Relaxed point defects in In2GeCdN4 (I-4)

Each is one defect in a periodic cell, named by the atoms that it adds and removes. Nearby atoms may have rearranged, and its site needn't be the most stable one. Unless it was free, the lattice is the bulk crystal's, which may come from another functional.

Ge in place of one N atom (Cd8Ge9In16N31, charge +3), loosely relaxed in r2SCAN+rVV10:
64
Lattice="-9.6413 0 0 0 -9.6413 0 -4.8206 -4.8206 9.7748" pbc="T T T"
In -9.597 -4.844 0.018
Ge -2.449 -2.386 0.005
Ge -2.407 -7.288 0.052
In -4.868 -4.819 0.068
N -6.17 -8.353 1.048
N -1.399 -3.562 1.025
N -8.306 -1.288 1.02
N -1.354 -8.386 1.131
N -8.276 -6.162 1.103
N -3.476 -6.138 1.081
N -6.2 -3.466 1.091
N -3.52 -1.27 1.078
In -7.384 -9.534 2.292
In -7.256 -4.782 2.346
Cd -9.65 -2.435 2.337
In -2.45 -9.655 2.395
In -2.402 -4.859 2.385
Cd -4.847 -2.386 2.438
Cd -9.544 -7.398 2.521
Cd -4.835 -7.276 2.451
N -10.846 -10.79 3.701
N -5.934 -5.792 3.709
N -8.547 -3.789 3.736
N -3.724 -3.8 3.727
N -3.66 -8.606 3.817
N -10.736 -5.881 3.752
N -6.15 -10.417 3.99
Ge -9.859 -9.643 4.723
In -7.423 -6.829 4.72
In -7.252 -2.548 4.831
In -2.38 -2.541 4.809
In -2.426 -7.17 4.858
Ge -9.695 -4.765 4.853
Ge -4.82 -4.81 4.863
Ge -4.537 -9.734 4.969
Ge -7.113 -9.247 5.224
N -8.483 -10.552 5.793
N -10.707 -8.498 5.897
N -5.86 -3.685 5.946
N -3.597 -10.937 5.962
N -3.825 -5.963 5.957
N -8.692 -5.832 6.006
N -10.639 -3.622 5.974
N -5.609 -8.963 6.323
In -4.791 -12.068 7.314
In -9.617 -12.001 7.339
Cd -12.039 -9.639 7.338
In -9.666 -7.235 7.287
Cd -12.056 -4.806 7.292
Cd -7.223 -4.796 7.342
In -4.839 -7.236 7.355
Cd -7.246 -9.719 7.871
N -10.937 -6.181 8.625
N -13.165 -13.116 8.666
N -8.356 -13.08 8.668
N -10.909 -10.982 8.681
N -13.163 -8.284 8.676
N -8.46 -8.224 8.722
N -6.142 -6.192 8.672
N -6.009 -11.144 8.781
Ge -12.05 -12.059 9.735
Ge -12.049 -7.207 9.721
In -9.665 -4.822 9.709
In -4.851 -4.807 9.728

Ge in place of one N atom (Cd8Ge9In16N31, charge +5), loosely relaxed in r2SCAN+rVV10:
64
Lattice="-9.6413 0 0 0 -9.6413 0 -4.8206 -4.8206 9.7748" pbc="T T T"
In -4.815 -4.84 0.042
Ge -7.197 -2.417 0.018
Ge -2.416 -2.435 0.034
In -4.783 -0.016 0.022
N -1.405 -8.44 1.034
N -8.205 -6.027 0.996
N -6.179 -8.326 1.051
N -3.424 -6.15 1.051
N -1.348 -3.57 1.087
N -6.16 -3.524 1.099
N -8.291 -1.292 1.079
N -3.458 -1.312 1.108
Cd -9.627 -7.216 1.977
In -7.097 -9.72 2.297
In -2.442 -9.651 2.425
Cd -4.792 -7.242 2.373
In -2.375 -4.892 2.386
In -7.225 -4.797 2.411
Cd -9.627 -2.453 2.392
Cd -4.805 -2.433 2.461
N -5.839 -5.772 3.7
N -10.802 -10.752 3.754
N -6.011 -10.661 3.813
N -3.735 -8.635 3.776
N -8.506 -3.781 3.789
N -3.609 -3.826 3.752
N -10.687 -6.017 3.891
Ge -9.427 -7.387 4.563
Ge -4.815 -9.683 4.883
In -2.669 -7.212 4.89
Ge -9.646 -4.701 4.885
Ge -4.781 -4.747 4.864
In -2.452 -2.486 4.887
In -7.233 -2.428 4.868
In -6.748 -7.06 5.006
Ge -9.893 -10.005 5.097
N -10.553 -8.375 5.793
N -8.66 -6.121 5.828
N -5.877 -3.685 5.944
N -8.587 -10.807 6.015
N -3.744 -10.789 5.952
N -5.802 -8.576 6.038
N -3.852 -5.906 6.015
N -10.684 -3.693 5.996
In -4.82 -12.066 7.325
Cd -12.063 -4.828 7.349
Cd -7.155 -4.839 7.337
In -9.632 -12.129 7.404
Cd -12.119 -9.702 7.387
Cd -7.231 -9.645 7.373
In -4.786 -7.234 7.416
In -9.627 -7.226 7.514
N -8.33 -13.176 8.658
N -13.184 -13.097 8.68
N -10.884 -10.994 8.654
N -6.086 -11.03 8.671
N -13.116 -8.268 8.679
N -8.345 -8.319 8.725
N -6.129 -6.228 8.688
N -10.936 -6.148 8.712
Ge -7.227 -12.079 9.719
Ge -12.035 -12.042 9.709
In -4.828 -9.61 9.713
In -4.816 -4.864 9.724

Ge in place of one N atom (Cd8Ge9In16N31, charge -1), loosely relaxed in r2SCAN+rVV10:
64
Lattice="-9.6413 0 0 0 -9.6413 0 -4.8206 -4.8206 9.7748" pbc="T T T"
In -9.616 -9.639 0.077
N -6.078 -8.367 0.98
N -1.44 -8.374 1.041
N -8.246 -6.026 0.999
N -8.247 -1.371 1.035
N -3.461 -6.097 1.093
N -6.166 -3.561 1.083
N -1.355 -3.523 1.095
N -3.428 -1.289 1.085
Cd -9.845 -6.968 2.208
In -7.037 -9.771 2.279
In -7.239 -4.828 2.448
In -2.441 -4.778 2.437
Cd -4.791 -2.433 2.417
In -2.401 -9.646 2.471
Cd -4.844 -7.243 2.452
Cd -9.633 -2.374 2.477
Ge -8.595 -8.454 3.593
N -5.877 -10.742 3.819
N -3.692 -8.594 3.812
N -10.832 -5.796 3.835
N -5.882 -5.788 3.784
N -8.514 -3.779 3.814
N -3.696 -3.759 3.795
N -10.896 -10.799 3.857
In -7.244 -12.028 4.892
Ge -4.81 -9.643 4.907
In -12.048 -7.229 4.9
Ge -9.656 -4.8 4.913
Ge -4.796 -4.776 4.89
Ge -9.805 -9.754 4.994
In -7.103 -7.074 4.986
In -2.486 -2.466 4.955
N -8.645 -10.828 6.034
N -3.815 -10.79 6.018
N -5.804 -8.504 6.028
N -3.772 -5.92 5.974
N -10.728 -3.714 6.006
N -5.862 -3.675 5.977
N -10.799 -8.555 6.073
N -8.608 -5.861 6.057
Cd -7.244 -9.636 7.285
In -9.628 -7.261 7.294
In -4.778 -7.198 7.35
In -9.672 -12.107 7.356
In -4.848 -12.063 7.373
Cd -12.112 -9.709 7.39
Cd -12.057 -4.85 7.381
Cd -7.171 -4.804 7.365
N -13.186 -13.102 8.715
N -8.347 -13.1 8.658
N -10.907 -11.017 8.692
N -6.129 -10.992 8.693
N -13.174 -8.277 8.668
N -8.342 -8.274 8.679
N -10.892 -6.228 8.677
N -6.068 -6.181 8.715
Ge -7.277 -12.045 9.75
In -4.84 -9.593 9.726
Ge -12.022 -7.285 9.74
In -9.571 -4.862 9.709
Ge -12.031 -12.055 9.771
In -9.63 -9.647 9.757
Ge -7.215 -7.23 9.767

Ge in place of one N atom (Cd8Ge9In16N31, charge +2, atomic moments summing to 0.7 μB), loosely relaxed in r2SCAN+rVV10:
64
Lattice="-9.6413 0 0 0 -9.6413 0 -4.8206 -4.8206 9.7748" pbc="T T T"
In -0.054 -9.625 0.004
In -9.627 -4.831 0.021
In -4.805 -4.842 0.013
Ge -2.391 -2.448 0.034
Ge -2.383 -7.223 0.056
N -5.989 -8.302 0.874
N -8.353 -1.419 0.949
N -8.228 -6.111 1.088
N -3.444 -6.105 1.114
N -1.328 -3.551 1.111
N -6.183 -3.532 1.099
N -1.352 -8.363 1.171
N -3.428 -1.319 1.15
In -6.987 -9.811 1.816
Cd -9.562 -7.225 2.429
Cd -4.838 -7.232 2.443
In -7.238 -4.804 2.444
Cd -4.836 -2.431 2.447
In -2.413 -9.654 2.503
In -2.377 -4.835 2.452
Cd -9.64 -2.402 2.484
N -5.838 -5.739 3.746
N -3.743 -8.605 3.81
N -10.732 -5.931 3.805
N -8.529 -3.805 3.819
N -3.655 -3.721 3.771
N -10.819 -10.749 3.858
N -6.362 -10.359 3.919
Ge -7.877 -8.964 3.981
In -2.448 -12.068 4.943
Ge -4.884 -9.551 4.934
In -2.424 -7.253 4.894
Ge -9.672 -4.824 4.91
Ge -4.744 -4.751 4.877
In -7.314 -2.459 4.967
Ge -9.733 -9.847 5.075
In -7.009 -6.863 5.064
N -3.895 -10.779 5.928
N -10.705 -8.539 5.989
N -8.618 -5.894 6.044
N -3.777 -5.944 5.966
N -10.728 -3.725 5.999
N -5.837 -3.67 5.952
N -5.883 -8.453 6.078
N -8.642 -10.909 6.167
Cd -12.093 -9.71 7.271
In -9.617 -7.285 7.323
Cd -7.153 -4.793 7.349
In -4.845 -12.048 7.363
Cd -7.241 -9.67 7.394
In -4.775 -7.196 7.402
Cd -12.062 -4.865 7.371
In -9.684 -12.184 7.451
N -13.161 -8.36 8.639
N -13.186 -13.106 8.701
N -8.256 -13.117 8.709
N -10.932 -10.971 8.662
N -6.081 -11.016 8.739
N -8.357 -8.282 8.723
N -10.896 -6.226 8.686
N -6.117 -6.197 8.715
Ge -12.039 -12.024 9.724
Ge -12.036 -7.333 9.687
In -9.468 -4.909 9.668

Ge in place of one N atom (Cd8Ge9In16N31, charge +4, atomic moments summing to 0.6 μB), loosely relaxed in r2SCAN+rVV10:
64
Lattice="-9.6413 0 0 0 -9.6413 0 -4.8206 -4.8206 9.7748" pbc="T T T"
Ge -2.386 -7.239 0.044
In -9.62 -4.822 0.038
In -4.841 -4.822 0.032
Ge -2.419 -2.403 0.039
N -6.107 -8.319 0.983
N -8.246 -6.139 1.048
N -8.317 -1.3 1.027
N -1.326 -8.352 1.126
N -3.444 -6.094 1.074
N -6.199 -3.492 1.071
N -1.364 -3.541 1.085
N -3.478 -1.29 1.125
In -7.332 -9.501 2.17
In -7.231 -4.822 2.341
In -2.406 -9.634 2.399
Cd -4.798 -7.245 2.397
In -2.39 -4.836 2.418
Cd -9.618 -2.429 2.404
Cd -4.863 -2.407 2.429
Cd -9.526 -7.291 2.455
N -5.853 -5.771 3.691
N -8.547 -3.862 3.734
N -10.794 -10.729 3.767
N -3.676 -8.604 3.768
N -10.74 -5.932 3.761
N -3.685 -3.745 3.754
N -6.21 -10.499 3.961
In -2.429 -7.212 4.848
Ge -4.692 -9.633 4.882
Ge -7.443 -9.387 4.939
In -7.139 -6.79 4.929
Ge -9.694 -4.829 4.855
Ge -4.747 -4.8 4.862
In -7.238 -2.683 4.854
In -2.436 -2.467 4.889
Ge -9.956 -9.813 5.063
N -8.51 -10.754 5.921
N -5.954 -8.554 5.917
N -3.769 -10.791 5.961
N -10.727 -8.485 5.989
N -3.797 -5.991 5.952
N -8.653 -5.896 6.008
N -10.662 -3.66 5.954
N -5.822 -3.743 5.978
In -4.809 -12.074 7.333
In -9.638 -7.23 7.348
Cd -12.048 -4.837 7.301
In -9.617 -12.13 7.394
Cd -12.104 -9.655 7.382
In -4.83 -7.203 7.371
Cd -7.212 -4.809 7.385
Cd -7.21 -9.65 7.694
N -13.156 -13.117 8.65
N -10.891 -10.987 8.636
N -8.311 -13.109 8.716
N -6.03 -11.067 8.735
N -13.199 -8.278 8.674
N -8.407 -8.236 8.735
N -10.928 -6.18 8.654
N -6.129 -6.198 8.699
In -4.844 -14.44 9.735
Ge -12.032 -12.046 9.696
Ge -12.053 -7.22 9.727
In -9.611 -4.861 9.739

Ge in place of one Cd atom (Cd7Ge9In16N32, charge +2), loosely relaxed in r2SCAN+rVV10:
64
Lattice="-9.6413 0 0 0 -9.6413 0 -4.8206 -4.8206 9.7748" pbc="T T T"
Ge -7.266 -7.287 0.02
Ge -2.38 -7.171 0.018
In -0.014 -4.801 0.018
Ge -7.234 -2.415 0.002
Ge -2.412 -2.4 0.001
In -9.628 -0.015 0.017
N -6.192 -8.361 1.094
N -3.452 -6.098 1.092
N -6.208 -3.568 1.087
N -1.371 -3.524 1.094
N -8.274 -1.294 1.096
N -3.437 -1.248 1.087
N -1.21 -8.197 1.274
N -8.436 -6.261 1.277
In -7.234 -9.644 2.424
Ge -9.645 -7.228 2.438
Cd -4.82 -7.233 2.435
In -2.409 -4.816 2.423
Cd -9.641 -2.413 2.448
Cd -4.821 -2.41 2.442
In -2.413 -9.639 2.455
In -7.227 -4.823 2.456
N -8.676 -8.435 3.598
N -10.612 -6.024 3.602
N -10.773 -10.683 3.787
N -5.981 -10.667 3.792
N -3.7 -8.599 3.786
N -5.938 -5.865 3.784
N -8.505 -3.78 3.788
N -3.657 -3.795 3.794
In -7.24 -12.045 4.889
Ge -9.701 -9.606 4.857
Ge -4.83 -9.638 4.875
In -7.216 -7.217 4.864
In -2.428 -7.243 4.869
Ge -9.584 -4.852 4.857
Ge -4.815 -4.82 4.875
In -12.043 -2.412 4.889
N -8.617 -10.712 5.933
N -10.663 -3.744 5.931
N -3.78 -10.767 5.957
N -10.697 -8.485 5.962
N -5.888 -8.508 5.952
N -8.587 -5.978 5.962
N -3.756 -5.95 5.954
N -5.862 -3.693 5.957
In -4.82 -12.052 7.312
In -9.643 -12.049 7.326
Cd -12.058 -9.645 7.322
Cd -7.233 -9.637 7.339
In -9.642 -7.232 7.342
In -4.822 -7.231 7.325
Cd -12.045 -4.826 7.335
Cd -7.227 -4.819 7.321
N -13.209 -13.108 8.693
N -8.309 -13.076 8.72
N -10.976 -11.028 8.723
N -6.069 -10.997 8.694
N -13.186 -8.295 8.701
N -8.362 -8.272 8.7
N -10.92 -6.19 8.7
N -6.094 -6.165 8.701
In -9.639 -14.45 9.773
In -9.648 -9.649 9.773

Ge in place of one In atom (Cd8Ge9In15N32, charge +1), relaxed in r2SCAN+rVV10:
64
Lattice="-9.6413 0 0 0 -9.6413 0 -4.8206 -4.8206 9.7748" pbc="T T T"
In -0.008 -4.814 0
In 0.001 -0.003 0
N -1.422 -3.52 1.045
N -8.228 -1.299 1.044
N -6.178 -8.378 1.057
N -1.374 -8.356 1.079
N -8.272 -6.103 1.079
N -3.469 -6.079 1.055
N -6.17 -3.544 1.072
N -3.477 -1.274 1.071
In -7.226 -9.638 2.438
In -2.416 -9.634 2.44
Cd -9.643 -7.232 2.434
Cd -4.823 -7.231 2.441
In -7.229 -4.827 2.441
In -2.419 -4.825 2.439
Cd -9.645 -2.411 2.443
Cd -4.823 -2.411 2.451
N -5.951 -10.681 3.802
N -10.758 -10.634 3.836
N -8.504 -8.58 3.809
N -3.67 -8.586 3.824
N -10.782 -5.885 3.809
N -5.973 -5.877 3.824
N -8.529 -3.828 3.837
N -3.692 -3.781 3.803
In -12.05 -12.046 4.887
Ge -9.604 -9.607 4.924
Ge -4.823 -9.635 4.889
In -12.044 -7.226 4.934
In -7.245 -7.234 4.93
Ge -9.686 -4.852 4.924
Ge -4.825 -4.821 4.89
In -7.239 -2.413 4.886
N -8.592 -10.768 5.984
N -3.77 -10.761 5.974
N -5.866 -8.517 5.985
N -3.782 -5.941 5.985
N -10.697 -3.694 5.983
N -5.878 -3.698 5.973
N -10.566 -8.406 6.13
N -8.722 -6.053 6.129
In -9.643 -12.053 7.325
In -4.823 -12.052 7.326
Cd -12.051 -9.641 7.324
Cd -7.235 -9.638 7.335
Ge -9.646 -7.228 7.326
In -4.822 -7.231 7.328
Cd -12.053 -4.824 7.336
Cd -7.235 -4.824 7.323
N -8.47 -8.15 8.522
N -10.815 -6.308 8.526
N -13.178 -13.106 8.681
N -8.356 -13.095 8.669
N -10.926 -11.01 8.671
N -6.107 -10.998 8.681
N -13.182 -8.284 8.672
N -6.101 -6.179 8.674
In -9.648 -9.627 9.726
Ge -12.022 -7.27 9.728
Ge -7.268 -7.187 9.727
In -9.639 -4.828 9.727
Ge -12.051 -12.05 9.762
Ge -7.238 -12.048 9.762

In in place of one N atom (Cd8Ge8In17N31, charge +2), relaxed in r2SCAN+rVV10:
64
Lattice="-9.6413 0 0 0 -9.6413 0 -4.8206 -4.8206 9.7748" pbc="T T T"
In -4.836 -4.826 0.006
Ge -2.435 -2.423 0.018
In -9.637 -0.064 0.016
In -4.792 -0.03 0.003
Ge -7.188 -2.366 0.079
N -8.19 -5.973 0.923
N -1.488 -8.469 1.008
N -6.136 -8.339 1.034
N -3.432 -6.122 1.037
N -6.156 -3.522 1.118
N -1.365 -3.531 1.111
N -3.466 -1.304 1.104
N -8.239 -1.225 1.188
Cd -9.87 -6.955 1.704
Cd -4.747 -7.266 2.379
In -2.399 -4.857 2.425
In -7.218 -4.824 2.424
In -2.435 -9.701 2.482
In -7.171 -9.494 2.469
Cd -9.63 -2.41 2.471
Cd -4.83 -2.392 2.486
N -5.719 -5.696 3.652
N -10.861 -10.798 3.841
N -6.011 -10.649 3.836
N -3.722 -8.637 3.818
N -10.661 -6.067 3.77
N -8.504 -3.826 3.798
N -3.579 -3.741 3.773
In -8.961 -7.705 4.041
In -7.279 -12.047 4.888
Ge -4.792 -9.711 4.927
In -2.487 -7.286 4.943
In -6.592 -7.047 4.94
Ge -9.606 -4.869 4.863
Ge -4.726 -4.7 4.858
Ge -9.883 -9.751 5.03
In -12.037 -2.484 4.97
N -8.578 -6.198 5.823
N -5.895 -3.708 5.946
N -3.79 -10.856 6.012
N -8.661 -10.8 5.995
N -3.799 -5.918 5.956
N -10.653 -3.827 5.983
N -5.749 -8.573 6.091
N -10.884 -8.573 6.161
In -9.657 -12.122 7.324
Cd -7.279 -9.645 7.317
Cd -7.233 -4.919 7.275
In -4.868 -12.107 7.357
In -9.685 -7.295 7.382
In -4.743 -7.18 7.405
Cd -12.058 -4.858 7.375
Cd -12.183 -9.72 7.474
N -8.362 -13.187 8.602
N -13.2 -13.124 8.709
N -10.881 -11.042 8.664
N -6.113 -11.018 8.691
N -8.36 -8.296 8.703
N -10.909 -6.18 8.717
N -6.121 -6.212 8.695
N -13.146 -8.182 8.754
Ge -12.017 -12.068 9.721
Ge -7.304 -12.094 9.679
In -4.86 -9.517 9.674

In in place of one N atom (Cd8Ge8In17N31, charge +4), loosely relaxed in r2SCAN+rVV10:
64
Lattice="-9.6413 0 0 0 -9.6413 0 -4.8206 -4.8206 9.7748" pbc="T T T"
In -4.825 -4.828 0.015
Ge -2.422 -2.421 0.013
In -4.825 -9.672 0.064
Ge -7.179 -2.385 0.056
N -1.45 -8.454 1.018
N -3.448 -6.14 1.043
N -8.199 -5.987 0.955
N -6.205 -8.336 1.078
N -1.352 -3.554 1.067
N -6.147 -3.522 1.108
N -8.263 -1.258 1.131
N -3.455 -1.313 1.109
Cd -9.809 -7.008 1.812
In -2.441 -9.67 2.446
Cd -4.788 -7.262 2.383
In -2.401 -4.856 2.375
In -7.213 -4.807 2.411
Cd -9.614 -2.467 2.397
In -7.246 -9.559 2.451
Cd -4.849 -2.372 2.47
N -5.81 -5.764 3.695
N -3.631 -3.784 3.726
N -10.817 -10.8 3.772
N -6.025 -10.628 3.829
N -3.719 -8.634 3.796
N -10.693 -6.007 3.784
N -8.498 -3.805 3.788
In -9.197 -7.665 4.296
Ge -4.754 -4.729 4.849
Ge -4.805 -9.682 4.903
In -2.564 -7.221 4.867
Ge -9.628 -4.799 4.855
In -2.458 -2.519 4.906
In -7.227 -2.442 4.861
In -6.639 -6.971 5.128
Ge -9.946 -10.073 5.164
N -8.587 -6.108 5.849
N -10.618 -8.477 5.878
N -5.862 -3.695 5.948
N -8.597 -10.867 6.043
N -3.743 -10.803 5.97
N -3.818 -5.922 5.969
N -10.68 -3.765 5.964
N -5.76 -8.576 6.094
In -4.825 -12.068 7.336
Cd -7.187 -4.845 7.333
In -9.661 -12.196 7.396
Cd -12.09 -9.68 7.38
Cd -7.251 -9.648 7.36
In -9.634 -7.222 7.439
In -4.724 -7.203 7.432
Cd -12.069 -4.84 7.359
N -10.882 -11.019 8.646
N -8.363 -13.208 8.67
N -13.189 -13.103 8.69
N -6.104 -11.035 8.68
N -8.356 -8.298 8.702
N -13.082 -8.242 8.697
N -10.923 -6.16 8.706
N -6.109 -6.216 8.685
Ge -7.278 -12.09 9.704
Ge -12.032 -12.047 9.719
In -4.83 -9.561 9.664
In -14.451 -4.862 9.761

In in place of one N atom (Cd8Ge8In17N31, charge -2), loosely relaxed in r2SCAN+rVV10:
64
Lattice="-9.6413 0 0 0 -9.6413 0 -4.8206 -4.8206 9.7748" pbc="T T T"
Ge -2.394 -2.428 0.006
In -9.61 -9.655 0.086
N -6.015 -8.363 0.9
N -8.217 -6.024 0.981
N -8.257 -1.438 0.996
N -1.447 -8.395 1.052
N -3.46 -6.105 1.11
N -6.151 -3.581 1.087
N -1.353 -3.532 1.115
N -3.436 -1.307 1.09
In -7.004 -9.797 2.111
Cd -9.878 -6.907 2.072
Cd -4.819 -2.418 2.443
In -2.426 -9.663 2.48
Cd -4.873 -7.248 2.453
In -7.234 -4.833 2.459
In -2.426 -4.802 2.459
Cd -9.639 -2.362 2.496
In -8.485 -8.411 3.63
N -5.963 -10.677 3.804
N -3.718 -8.596 3.804
N -10.765 -5.886 3.83
N -5.829 -5.738 3.776
N -8.526 -3.793 3.813
N -3.671 -3.744 3.782
N -10.939 -10.822 3.868
In -7.27 -12.026 4.883
Ge -4.842 -9.626 4.903
In -2.437 -7.244 4.906
Ge -9.646 -4.813 4.928
Ge -4.763 -4.743 4.89
Ge -9.883 -9.767 5.029
In -2.503 -2.471 4.981
In -7.028 -6.932 5.083
N -8.665 -10.826 6.037
N -3.865 -10.8 5.997
N -3.768 -5.907 5.978
N -10.742 -3.73 5.996
N -5.859 -3.655 5.958
N -10.864 -8.559 6.112
N -5.802 -8.491 6.052
N -8.619 -5.803 6.138
In -9.671 -12.129 7.348
Cd -7.25 -9.641 7.283
In -9.625 -7.287 7.283
In -4.867 -12.061 7.385
Cd -12.155 -9.755 7.385
In -4.764 -7.19 7.366
Cd -12.05 -4.859 7.396
Cd -7.116 -4.78 7.392
N -8.329 -13.097 8.649
N -13.192 -13.105 8.712
N -10.899 -11.015 8.67
N -6.134 -10.988 8.712
N -13.167 -8.3 8.653
N -8.339 -8.283 8.684
N -10.889 -6.254 8.67
N -6.067 -6.195 8.732
Ge -12.011 -12.061 9.741
In -4.841 -9.573 9.716
Ge -12.002 -7.332 9.721
In -9.53 -4.898 9.656
Ge -7.287 -12.046 9.758
In -9.618 -9.662 9.757

In in place of one N atom (Cd8Ge8In17N31, charge +3, atomic moments summing to 0.7 μB), loosely relaxed in r2SCAN+rVV10:
64
Lattice="-9.6413 0 0 0 -9.6413 0 -4.8206 -4.8206 9.7748" pbc="T T T"
In -4.834 -4.827 0.015
Ge -2.431 -2.426 0.014
In -4.817 -0.028 0.044
Ge -7.187 -2.381 0.062
N -8.199 -5.978 0.944
N -1.47 -8.46 1.019
N -3.444 -6.131 1.046
N -6.189 -8.335 1.07
N -1.358 -3.553 1.076
N -6.157 -3.522 1.116
N -3.464 -1.313 1.105
N -8.261 -1.251 1.152
Cd -9.835 -6.986 1.768
Cd -4.773 -7.265 2.386
In -2.402 -4.853 2.398
In -7.217 -4.817 2.421
Cd -9.625 -2.458 2.423
In -2.439 -9.693 2.463
In -7.222 -9.548 2.46
Cd -4.841 -2.385 2.48
N -5.758 -5.723 3.676
N -10.852 -10.829 3.791
N -6.023 -10.64 3.836
N -3.723 -8.64 3.803
N -10.689 -6.024 3.784
N -8.502 -3.817 3.797
N -3.603 -3.76 3.752
In -9.119 -7.657 4.193
Ge -4.804 -9.691 4.914
In -2.533 -7.256 4.9
Ge -9.625 -4.821 4.87
Ge -4.731 -4.716 4.86
In -12.072 -2.494 4.948
In -7.241 -2.441 4.883
Ge -9.839 -9.941 5.026
In -6.626 -6.994 5.037
N -8.587 -6.124 5.861
N -8.619 -10.867 6.029
N -3.765 -10.813 5.996
N -10.705 -8.51 5.972
N -3.803 -5.924 5.966
N -10.68 -3.79 5.982
N -5.862 -3.703 5.957
N -5.764 -8.569 6.089
Cd -7.268 -9.653 7.336
Cd -7.208 -4.869 7.317
In -9.666 -12.161 7.367
In -4.837 -12.076 7.35
Cd -12.082 -9.669 7.378
In -9.655 -7.253 7.415
In -4.74 -7.194 7.415
Cd -12.068 -4.853 7.373
N -8.371 -13.195 8.651
N -13.195 -13.112 8.704
N -10.888 -11.023 8.655
N -6.11 -11.028 8.686
N -8.36 -8.303 8.703
N -13.101 -8.222 8.704
N -10.916 -6.171 8.715
N -6.116 -6.216 8.691
Ge -12.029 -12.05 9.721
Ge -7.292 -12.089 9.699
In -4.836 -9.544 9.658
In -4.819 -4.872 9.773

In in place of one N atom (Cd8Ge8In17N31, charge -1, atomic moments summing to 0.7 μB), loosely relaxed in r2SCAN+rVV10:
64
Lattice="-9.6413 0 0 0 -9.6413 0 -4.8206 -4.8206 9.7748" pbc="T T T"
Ge -2.398 -2.424 0.005
In -9.619 -9.647 0.094
N -6.023 -8.35 0.914
N -1.463 -8.391 1.05
N -8.224 -6.01 0.975
N -8.261 -1.423 1.014
N -3.464 -6.1 1.105
N -6.15 -3.573 1.096
N -1.353 -3.532 1.108
N -3.438 -1.306 1.095
Cd -9.895 -6.892 2.048
In -6.971 -9.807 2.108
Cd -4.816 -2.417 2.449
In -2.422 -9.665 2.483
Cd -4.859 -7.242 2.454
In -7.233 -4.835 2.456
In -2.432 -4.794 2.453
Cd -9.645 -2.374 2.495
In -8.508 -8.4 3.607
N -5.978 -10.67 3.816
N -3.717 -8.602 3.807
N -10.77 -5.888 3.822
N -5.83 -5.74 3.775
N -8.524 -3.797 3.811
N -3.671 -3.742 3.785
N -10.936 -10.83 3.871
In -7.273 -12.038 4.895
Ge -4.838 -9.626 4.912
In -2.44 -7.245 4.908
Ge -9.644 -4.821 4.921
Ge -4.766 -4.742 4.89
Ge -9.867 -9.788 5.025
In -2.499 -2.477 4.986
In -7 -6.964 5.071
N -8.663 -10.837 6.044
N -3.859 -10.802 6.001
N -3.768 -5.906 5.975
N -10.738 -3.743 5.996
N -5.859 -3.659 5.965
N -10.839 -8.556 6.093
N -5.79 -8.495 6.069
N -8.607 -5.837 6.105
Cd -7.255 -9.639 7.285
In -9.624 -7.283 7.29
In -9.679 -12.134 7.352
In -4.866 -12.061 7.387
Cd -12.141 -9.74 7.376
In -4.756 -7.18 7.375
Cd -12.052 -4.86 7.4
Cd -7.132 -4.793 7.381
N -8.334 -13.103 8.644
N -13.194 -13.108 8.717
N -10.905 -11.016 8.672
N -6.135 -10.989 8.71
N -13.155 -8.29 8.655
N -8.342 -8.281 8.686
N -10.887 -6.247 8.678
N -6.068 -6.189 8.733
Ge -12.024 -12.055 9.744
In -4.844 -9.564 9.702
Ge -12 -7.323 9.733
In -9.529 -4.89 9.664
Ge -7.295 -12.043 9.751
In -9.626 -9.657 9.757

In in place of one Cd atom (Cd7Ge8In17N32, charge +1), loosely relaxed in r2SCAN+rVV10:
64
Lattice="-9.6413 0 0 0 -9.6413 0 -4.8206 -4.8206 9.7748" pbc="T T T"
Ge -7.241 -7.245 0
Ge -2.404 -7.212 0
N -6.194 -8.356 1.089
N -1.322 -8.313 1.142
N -8.323 -6.145 1.142
N -3.451 -6.103 1.088
N -6.189 -3.545 1.08
N -1.371 -3.528 1.085
N -8.273 -1.289 1.086
N -3.454 -1.271 1.079
In -7.219 -9.658 2.433
In -2.425 -9.652 2.446
In -9.642 -7.231 2.44
Cd -4.82 -7.233 2.44
In -7.215 -4.809 2.446
In -2.424 -4.804 2.431
Cd -9.641 -2.413 2.444
Cd -4.821 -2.41 2.442
N -8.554 -8.551 3.736
N -10.728 -5.911 3.735
N -10.769 -10.68 3.791
N -5.959 -10.685 3.801
N -3.696 -8.601 3.795
N -5.942 -5.863 3.794
N -8.511 -3.783 3.793
N -3.681 -3.777 3.801
In -7.237 -12.052 4.892
In -12.047 -12.048 4.892
Ge -9.659 -9.631 4.876
Ge -4.824 -9.643 4.883
In -7.213 -7.226 4.89
In -2.43 -7.233 4.891
Ge -9.627 -4.828 4.876
Ge -4.82 -4.814 4.883
N -3.778 -10.767 5.97
N -8.607 -10.749 5.959
N -10.688 -8.501 5.961
N -5.869 -8.516 5.969
N -8.598 -5.96 5.961
N -3.774 -5.943 5.969
N -10.676 -3.71 5.958
N -5.866 -3.693 5.97
In -9.642 -12.051 7.326
In -4.821 -12.052 7.323
Cd -12.049 -9.642 7.325
Cd -7.231 -9.644 7.334
In -9.642 -7.231 7.33
In -4.821 -7.231 7.326
Cd -12.051 -4.819 7.333
Cd -7.235 -4.821 7.325
N -13.194 -13.098 8.693
N -8.344 -13.086 8.695
N -10.938 -11.017 8.697
N -6.088 -11.006 8.694
N -13.178 -8.278 8.686
N -8.36 -8.274 8.685
N -10.921 -6.187 8.686
N -6.103 -6.183 8.686
In -9.644 -14.454 9.769
In -9.641 -9.644 9.768
In -4.826 -9.619 9.77
Ge -12.049 -7.231 9.768
Ge -7.237 -7.225 9.768
In -4.818 -4.838 9.77
